Relaxed structures: VCu8

A uniaxial stress strained VCu8 along [001]. Positive strain is tensile. The atoms and the rest of the lattice relaxed, so that the only stress is the imposed one.

VCu8 (I4/mmm), spin-polarized, not the ground state, relaxed in PBEsol:
{"group": "I4/mmm", "cell": {"a": 7.613, "c": 3.626}, "sites": [["Cu", "8h", 0.1683, 0.1683, 0.5], ["Cu", "8i", 0, 0.3349, 0], ["V", "2a", 0, 0, 0]]}

VCu8 (I4/mmm), +1.5% uniaxial strain along [001], spin-polarized, not the ground state, relaxed in PBEsol:
{"group": "I4/mmm", "cell": {"a": 7.565, "c": 3.68}, "sites": [["Cu", "8h", 0.1682, 0.1682, 0.5], ["Cu", "8i", 0, 0.3351, 0], ["V", "2a", 0, 0, 0]]}

VCu8 (I4/mmm), +1.5% uniaxial strain along [001], spin-polarized, not the ground state, relaxed in r2SCAN:
{"group": "I4/mmm", "cell": {"a": 7.571, "c": 3.755}, "sites": [["Cu", "8h", 0.1693, 0.1693, 0.5], ["Cu", "8i", 0, 0.3365, 0], ["V", "2a", 0, 0, 0]]}

VCu8 (I4/mmm), +3% uniaxial strain along [001], spin-polarized, not the ground state, relaxed in PBEsol:
{"group": "I4/mmm", "cell": {"a": 7.521, "c": 3.735}, "sites": [["Cu", "8h", 0.1681, 0.1681, 0.5], ["Cu", "8i", 0, 0.3352, 0], ["V", "2a", 0, 0, 0]]}

VCu8 (I4/mmm), +3% uniaxial strain along [001], spin-polarized, not the ground state, relaxed in r2SCAN:
{"group": "I4/mmm", "cell": {"a": 7.529, "c": 3.81}, "sites": [["Cu", "8h", 0.1691, 0.1691, 0.5], ["Cu", "8i", 0, 0.3367, 0], ["V", "2a", 0, 0, 0]]}

VCu8 (I4/mmm), +4.5% uniaxial strain along [001], spin-polarized, not the ground state, relaxed in PBEsol:
{"group": "I4/mmm", "cell": {"a": 7.48, "c": 3.789}, "sites": [["Cu", "8h", 0.1681, 0.1681, 0.5], ["Cu", "8i", 0, 0.3354, 0], ["V", "2a", 0, 0, 0]]}

VCu8 (I4/mmm), +4.5% uniaxial strain along [001], spin-polarized, not the ground state, relaxed in r2SCAN:
{"group": "I4/mmm", "cell": {"a": 7.492, "c": 3.866}, "sites": [["Cu", "8h", 0.1689, 0.1689, 0.5], ["Cu", "8i", 0, 0.3369, 0], ["V", "2a", 0, 0, 0]]}

VCu8 (I4/mmm), +4.5% uniaxial strain along [001], other dimensions held, spin-polarized, not the ground state, relaxed in PBEsol:
{"group": "I4/mmm", "cell": {"a": 7.613, "c": 3.789}, "sites": [["Cu", "8h", 0.1682, 0.1682, 0.5], ["Cu", "8i", 0, 0.3353, 0], ["V", "2a", 0, 0, 0]]}

VCu8 (I4/mmm), +4.5% uniaxial strain along [001], other dimensions held, spin-polarized, not the ground state, relaxed in r2SCAN:
{"group": "I4/mmm", "cell": {"a": 7.615, "c": 3.866}, "sites": [["Cu", "8h", 0.1692, 0.1692, 0.5], ["Cu", "8i", 0, 0.3369, 0], ["V", "2a", 0, 0, 0]]}
